Relaxed structures: P-62m TaN(10-10) on Fm-3m Cu(111)

3 cells of TaN(10-10) on 8 of Cu(111), with [1-210] along [10-1]; the film is strained by +0.3% and −2.8% in the plane and +1.3% along its normal. The learned potential PET-MAD placed the film on the substrate, for up to three pairs of terminations. DFT then relaxed up to 6 Å on each side of the interface, with the rest of the substrate held and the rest of the film rigid, and the same atoms of each slab alone.

The interface (48 Cu, 27 N and 27 Ta atoms), relaxed in r2SCAN+rVV10:
102
Lattice="5.0479 0 0 0 8.7432 0 0 0 38.4" pbc="T T F"
Cu 1.262 0.724 6.978
Cu 3.787 0.724 6.978
Cu 0.001 2.909 6.978
Cu 2.525 2.909 6.978
Cu 1.262 5.095 6.978
Cu 3.787 5.095 6.978
Cu 0.001 7.281 6.978
Cu 2.525 7.281 6.978
Cu 0 1.452 9.006
Cu 2.524 1.452 9.006
Cu 1.262 3.638 9.006
Cu 3.786 3.638 9.006
Cu 0 5.824 9.006
Cu 2.524 5.824 9.006
Cu 1.262 8.009 9.006
Cu 3.786 8.009 9.006
Cu 0.005 0.002 11.038
Cu 2.529 0.002 11.038
Cu 1.267 2.188 11.038
Cu 3.791 2.188 11.038
Cu 0.005 4.374 11.038
Cu 2.529 4.374 11.038
Cu 1.267 6.559 11.038
Cu 3.791 6.559 11.038
Cu 1.287 0.713 13.068
Cu 3.793 0.713 13.054
Cu 0.009 2.942 13.055
Cu 2.53 2.912 13.065
Cu 1.285 5.133 13.093
Cu 3.795 5.131 13.122
Cu 0.015 7.31 13.127
Cu 2.531 7.275 13.139
Cu 0.012 1.455 15.004
Cu 2.572 1.403 15.094
Cu 3.762 3.633 15.095
Cu 1.287 3.677 15.066
Cu 0.047 5.862 15.16
Cu 1.31 8.008 15.237
Cu 3.768 7.99 15.187
Cu 2.566 5.785 15.319
Cu 1.306 2.216 16.929
Cu 4.998 0.136 17.067
Cu 3.808 2.225 17.109
Cu 5.014 4.337 17.051
Cu 1.382 6.603 17.343
Cu 3.914 6.611 17.318
Cu 2.531 0.158 17.675
Cu 2.531 4.293 17.666
Ta 0.227 2.238 19.303
Ta 0.203 5.153 19.396
Ta 0.201 8.062 19.398
N 1.741 0.752 19.552
N 1.744 3.72 19.551
N 1.681 6.607 19.58
N 4.218 0.804 20.492
N 4.218 3.671 20.493
N 4.184 6.606 20.504
Ta 2.689 2.236 20.813
Ta 2.68 5.145 20.823
Ta 2.68 8.07 20.821
Ta 0.135 0.785 22.295
N 2.15 0.783 22.319
Ta 0.135 3.688 22.295
N 2.15 3.688 22.319
Ta 0.13 6.608 22.297
N 2.144 6.607 22.326
Ta 2.679 2.235 23.819
Ta 2.679 5.149 23.819
Ta 2.679 8.064 23.818
N 4.223 0.781 24.096
N 4.223 3.695 24.096
N 4.223 6.61 24.097
N 1.701 0.774 25.062
N 1.701 3.688 25.062
N 1.701 6.603 25.062
Ta 0.15 2.241 25.345
Ta 0.15 5.156 25.345
Ta 0.15 8.07 25.345
Ta 2.667 0.78 26.851
N 4.666 0.781 26.869
Ta 2.667 3.694 26.851
N 4.666 3.696 26.869
Ta 2.667 6.609 26.851
N 4.666 6.61 26.869
Ta 0.173 2.239 28.376
Ta 0.173 5.154 28.376
Ta 0.173 8.068 28.376
N 1.729 0.781 28.624
N 1.729 3.696 28.624
N 1.729 6.61 28.624
N 4.277 0.779 29.701
N 4.277 3.694 29.701
N 4.277 6.608 29.701
Ta 2.648 2.239 29.941
Ta 2.648 5.153 29.941
Ta 2.648 8.068 29.941
N 2.031 0.781 31.312
N 2.031 3.695 31.312
N 2.031 6.609 31.312
Ta 0.154 0.777 31.46
Ta 0.154 3.692 31.46
Ta 0.154 6.606 31.46

The strained slab of P-62m TaN(10-10) alone (27 N and 27 Ta atoms), relaxed in r2SCAN+rVV10:
54
Lattice="5.0479 0 0 0 8.7432 0 0 0 25.6" pbc="T T F"
Ta 0.307 2.234 6.777
Ta 0.306 5.148 6.776
Ta 0.306 8.062 6.776
N 1.749 0.776 6.916
N 1.749 3.69 6.916
N 1.749 6.604 6.916
N 4.239 0.776 7.798
N 4.239 3.69 7.798
N 4.239 6.605 7.798
Ta 2.723 2.233 8.172
Ta 2.723 5.147 8.172
Ta 2.723 8.062 8.172
Ta 0.167 0.776 9.632
Ta 0.167 3.691 9.632
Ta 0.167 6.605 9.632
N 2.178 0.775 9.667
N 2.178 3.69 9.667
N 2.178 6.604 9.667
Ta 2.714 2.232 11.174
Ta 2.714 5.147 11.174
Ta 2.714 8.061 11.174
N 4.259 0.778 11.43
N 4.259 3.692 11.43
N 4.259 6.606 11.43
N 1.735 0.771 12.405
N 1.735 3.685 12.405
N 1.735 6.6 12.405
Ta 0.183 2.238 12.687
Ta 0.183 5.153 12.687
Ta 0.183 8.067 12.687
Ta 2.701 0.777 14.193
N 4.699 0.779 14.211
Ta 2.701 3.691 14.193
N 4.699 3.693 14.211
Ta 2.701 6.606 14.193
N 4.699 6.607 14.211
Ta 0.206 2.236 15.718
Ta 0.206 5.151 15.718
Ta 0.206 8.065 15.718
N 1.762 0.778 15.966
N 1.762 3.693 15.966
N 1.762 6.607 15.966
N 4.31 0.776 17.043
N 4.31 3.691 17.043
N 4.31 6.605 17.043
Ta 2.682 2.236 17.283
Ta 2.682 5.15 17.283
Ta 2.682 8.065 17.283
N 2.064 0.778 18.654
N 2.064 3.692 18.654
N 2.064 6.607 18.654
Ta 0.187 0.774 18.802
Ta 0.187 3.689 18.802
Ta 0.187 6.603 18.802

The interface (48 Cu, 27 N and 27 Ta atoms), relaxed in r2SCAN+rVV10:
102
Lattice="5.0479 0 0 0 8.7432 0 0 0 38.4" pbc="T T F"
Cu 1.262 0.724 7.062
Cu 3.787 0.724 7.062
Cu 0.001 2.909 7.062
Cu 2.525 2.909 7.062
Cu 1.262 5.095 7.062
Cu 3.787 5.095 7.062
Cu 0.001 7.281 7.062
Cu 2.525 7.281 7.062
Cu 0 1.452 9.09
Cu 2.524 1.452 9.09
Cu 1.262 3.638 9.09
Cu 3.786 3.638 9.09
Cu 0 5.824 9.09
Cu 2.524 5.824 9.09
Cu 1.262 8.009 9.09
Cu 3.786 8.009 9.09
Cu 0.005 0.002 11.122
Cu 2.529 0.002 11.122
Cu 1.267 2.188 11.122
Cu 3.791 2.188 11.122
Cu 0.005 4.374 11.122
Cu 2.529 4.374 11.122
Cu 1.267 6.559 11.122
Cu 3.791 6.559 11.122
Cu 2.528 2.943 13.141
Cu 1.259 0.726 13.172
Cu 3.791 0.715 13.153
Cu 5.039 2.903 13.151
Cu 1.261 5.135 13.175
Cu 3.796 5.104 13.195
Cu 2.522 7.305 13.192
Cu 5.036 7.277 13.199
Cu 2.544 1.508 15.121
Cu 1.221 3.662 15.123
Cu 5.019 1.406 15.228
Cu 3.826 3.632 15.248
Cu 2.535 5.843 15.214
Cu 1.215 8.004 15.236
Cu 5.045 5.806 15.337
Cu 3.786 8.014 15.284
Cu 2.423 0.19 17.11
Cu 1.212 2.252 17.078
Cu 2.435 4.304 17.106
Cu 3.855 2.227 17.325
Cu 1.321 6.615 17.322
Cu 3.75 6.591 17.338
Cu 5.036 4.462 17.73
Cu 5.012 8.735 17.686
Ta 2.176 2.255 19.43
N 4.118 2.25 19.499
Ta 2.225 5.179 19.464
N 4.192 5.169 19.491
Ta 2.23 8.066 19.462
N 4.197 8.079 19.489
Ta 4.664 0.795 20.903
Ta 4.663 3.707 20.903
Ta 4.681 6.624 20.914
N 1.178 2.252 21.209
N 1.187 5.164 21.219
N 1.189 8.084 21.218
N 3.696 2.252 22.206
N 3.703 5.166 22.205
N 3.704 8.08 22.205
Ta 2.163 0.794 22.463
Ta 2.162 3.709 22.463
Ta 2.167 6.624 22.466
N 1.632 2.253 23.98
Ta 4.67 2.25 23.975
N 1.635 5.166 23.981
Ta 4.673 5.163 23.977
N 1.635 8.082 23.98
Ta 4.673 8.08 23.977
Ta 2.155 0.798 25.482
Ta 2.155 3.712 25.482
Ta 2.155 6.627 25.482
N 3.707 2.246 25.765
N 3.707 5.161 25.765
N 3.707 8.075 25.765
N 1.183 2.245 26.727
N 1.183 5.159 26.727
N 1.183 8.073 26.727
Ta 4.684 0.791 27.017
Ta 4.684 3.705 27.017
Ta 4.684 6.619 27.017
Ta 2.146 2.244 28.509
N 4.164 2.247 28.546
Ta 2.146 5.159 28.509
N 4.164 5.162 28.546
Ta 2.146 8.073 28.509
N 4.164 8.076 28.546
Ta 4.747 0.791 30.052
Ta 4.747 3.705 30.052
Ta 4.747 6.62 30.052
N 1.252 2.248 30.393
N 1.252 5.162 30.393
N 1.252 8.076 30.393
Ta 2.389 0.795 31.354
N 3.831 2.247 31.369
Ta 2.389 3.709 31.354
N 3.831 5.162 31.369
Ta 2.389 6.623 31.354
N 3.831 8.076 31.369

The strained slab of P-62m TaN(10-10) alone (27 N and 27 Ta atoms), relaxed in r2SCAN+rVV10:
54
Lattice="5.0479 0 0 0 8.7432 0 0 0 25.6" pbc="T T F"
Ta 2.169 2.256 6.875
N 4.084 2.255 6.948
Ta 2.168 5.17 6.875
N 4.084 5.169 6.948
Ta 2.168 8.084 6.875
N 4.084 8.083 6.948
Ta 4.619 0.797 8.325
Ta 4.619 3.712 8.325
Ta 4.619 6.626 8.325
N 1.175 2.255 8.614
N 1.175 5.169 8.614
N 1.175 8.083 8.614
N 3.674 2.254 9.649
N 3.674 5.169 9.649
N 3.674 8.083 9.649
Ta 2.136 0.798 9.894
Ta 2.136 3.712 9.894
Ta 2.136 6.626 9.894
N 1.608 2.255 11.409
Ta 4.645 2.253 11.415
N 1.608 5.17 11.409
Ta 4.645 5.167 11.415
N 1.608 8.084 11.409
Ta 4.645 8.082 11.415
Ta 2.127 0.8 12.915
Ta 2.127 3.715 12.915
Ta 2.127 6.629 12.915
N 3.679 2.249 13.197
N 3.679 5.163 13.197
N 3.679 8.078 13.197
N 1.154 2.247 14.159
N 1.154 5.162 14.159
N 1.154 8.076 14.159
Ta 4.655 0.793 14.449
Ta 4.655 3.708 14.449
Ta 4.655 6.622 14.449
Ta 2.118 2.247 15.941
Ta 2.118 5.161 15.941
Ta 2.118 8.076 15.941
N 4.136 2.25 15.978
N 4.136 5.164 15.978
N 4.136 8.079 15.978
Ta 4.719 0.793 17.484
Ta 4.719 3.708 17.484
Ta 4.719 6.622 17.484
N 1.224 2.25 17.825
N 1.224 5.165 17.825
N 1.224 8.079 17.825
Ta 2.361 0.797 18.786
N 3.803 2.25 18.801
Ta 2.361 3.712 18.786
N 3.803 5.164 18.801
Ta 2.361 6.626 18.786
N 3.803 8.079 18.801

The interface (48 Cu, 27 N and 27 Ta atoms), relaxed in r2SCAN+rVV10:
102
Lattice="5.0479 0 0 0 8.7432 0 0 0 38.4" pbc="T T F"
Cu 1.262 0.724 6.841
Cu 3.787 0.724 6.841
Cu 0.001 2.909 6.841
Cu 2.525 2.909 6.841
Cu 1.262 5.095 6.841
Cu 3.787 5.095 6.841
Cu 0.001 7.281 6.841
Cu 2.525 7.281 6.841
Cu 0 1.452 8.868
Cu 2.524 1.452 8.868
Cu 1.262 3.638 8.868
Cu 3.786 3.638 8.868
Cu 0 5.824 8.868
Cu 2.524 5.824 8.868
Cu 1.262 8.009 8.868
Cu 3.786 8.009 8.868
Cu 0.005 0.002 10.901
Cu 2.529 0.002 10.901
Cu 1.267 2.188 10.901
Cu 3.791 2.188 10.901
Cu 0.005 4.374 10.901
Cu 2.529 4.374 10.901
Cu 1.267 6.559 10.901
Cu 3.791 6.559 10.901
Cu 2.522 2.906 12.923
Cu 5.022 2.89 12.921
Cu 1.27 5.113 12.93
Cu 3.805 5.113 12.928
Cu 1.254 0.74 13.011
Cu 3.786 0.721 12.985
Cu 0.026 7.301 12.991
Cu 2.531 7.327 12.959
Cu 1.18 3.571 14.874
Cu 2.544 5.873 14.915
Cu 2.536 1.48 15.043
Cu 3.77 3.668 14.968
Cu 0.038 5.781 15.023
Cu 5.012 1.415 15.119
Cu 1.288 8.038 15.123
Cu 3.86 7.969 15.059
Cu 2.259 4.412 16.756
Cu 2.721 0.05 17.027
Cu 3.82 2.417 17.049
Cu 3.804 6.403 17.023
Cu 1.252 2.278 17.059
Cu 1.247 6.55 17.071
Cu 0.318 0.043 17.686
Cu 0.108 4.422 18.067
N 3.782 0.059 18.907
N 3.833 2.954 18.962
N 3.831 5.899 18.957
Ta 2.406 1.514 19.297
Ta 2.443 4.427 19.303
Ta 2.408 7.342 19.295
Ta 4.888 0.055 20.634
Ta 4.894 2.961 20.664
Ta 4.895 5.895 20.66
N 1.851 0.055 20.764
N 1.855 2.974 20.765
N 1.855 5.881 20.763
Ta 2.394 1.512 22.247
Ta 2.395 4.428 22.248
Ta 2.394 7.342 22.247
N 3.954 0.057 22.476
N 3.951 2.973 22.488
N 3.952 5.885 22.486
N 1.414 0.055 23.486
N 1.413 2.969 23.487
N 1.413 5.885 23.487
Ta 4.919 1.515 23.745
Ta 4.919 7.345 23.745
Ta 4.92 4.43 23.752
Ta 2.391 0.047 25.257
N 4.398 0.064 25.259
Ta 2.391 2.962 25.257
N 4.398 2.978 25.259
Ta 2.391 5.876 25.257
N 4.398 5.893 25.259
Ta 4.937 1.516 26.784
Ta 4.937 4.43 26.784
Ta 4.937 7.345 26.784
N 1.439 0.055 27.039
N 1.439 2.969 27.039
N 1.439 5.884 27.039
N 3.98 0.056 28.07
N 3.98 2.97 28.07
N 3.98 5.885 28.07
Ta 2.413 1.514 28.278
Ta 2.413 4.428 28.278
Ta 2.413 7.343 28.278
N 1.86 0.055 29.775
N 1.86 2.97 29.775
N 1.86 5.884 29.775
Ta 4.904 0.058 29.905
Ta 4.904 2.972 29.905
Ta 4.904 5.886 29.905
Ta 2.564 1.514 31.183
Ta 2.564 4.429 31.183
Ta 2.564 7.343 31.183
N 3.838 0.056 31.609
N 3.838 2.97 31.609
N 3.838 5.884 31.609

The strained slab of P-62m TaN(10-10) alone (27 N and 27 Ta atoms), relaxed in r2SCAN+rVV10:
54
Lattice="5.0479 0 0 0 8.7432 0 0 0 25.92" pbc="T T F"
N 3.619 0.059 6.532
N 3.619 2.973 6.533
N 3.618 5.888 6.532
Ta 2.474 1.516 7.079
Ta 2.475 4.431 7.079
Ta 2.475 7.345 7.079
Ta 4.819 0.06 8.29
Ta 4.819 2.974 8.29
Ta 4.819 5.888 8.29
N 1.768 0.059 8.508
N 1.768 2.974 8.509
N 1.768 5.888 8.508
Ta 2.351 1.516 9.959
Ta 2.351 4.431 9.958
Ta 2.351 7.345 9.958
N 3.94 0.06 10.15
N 3.94 2.975 10.15
N 3.94 5.889 10.15
N 1.373 0.059 11.19
N 1.373 2.973 11.19
N 1.373 5.887 11.19
Ta 4.884 1.519 11.45
Ta 4.884 4.433 11.45
Ta 4.884 7.347 11.45
Ta 2.354 0.051 12.958
N 4.361 0.067 12.96
Ta 2.354 2.965 12.958
N 4.361 2.981 12.96
Ta 2.354 5.879 12.958
N 4.361 5.896 12.96
Ta 4.9 1.519 14.486
Ta 4.9 4.434 14.486
Ta 4.9 7.348 14.486
N 1.403 0.058 14.74
N 1.403 2.973 14.74
N 1.403 5.887 14.74
N 3.943 0.059 15.771
N 3.943 2.973 15.771
N 3.943 5.888 15.771
Ta 2.377 1.517 15.98
Ta 2.377 4.432 15.98
Ta 2.377 7.346 15.98
N 1.823 0.059 17.477
N 1.823 2.973 17.477
N 1.823 5.887 17.477
Ta 4.868 0.061 17.607
Ta 4.868 2.975 17.607
Ta 4.868 5.889 17.607
Ta 2.527 1.518 18.884
Ta 2.527 4.432 18.884
Ta 2.527 7.346 18.884
N 3.802 0.059 19.31
N 3.802 2.973 19.31
N 3.802 5.888 19.31
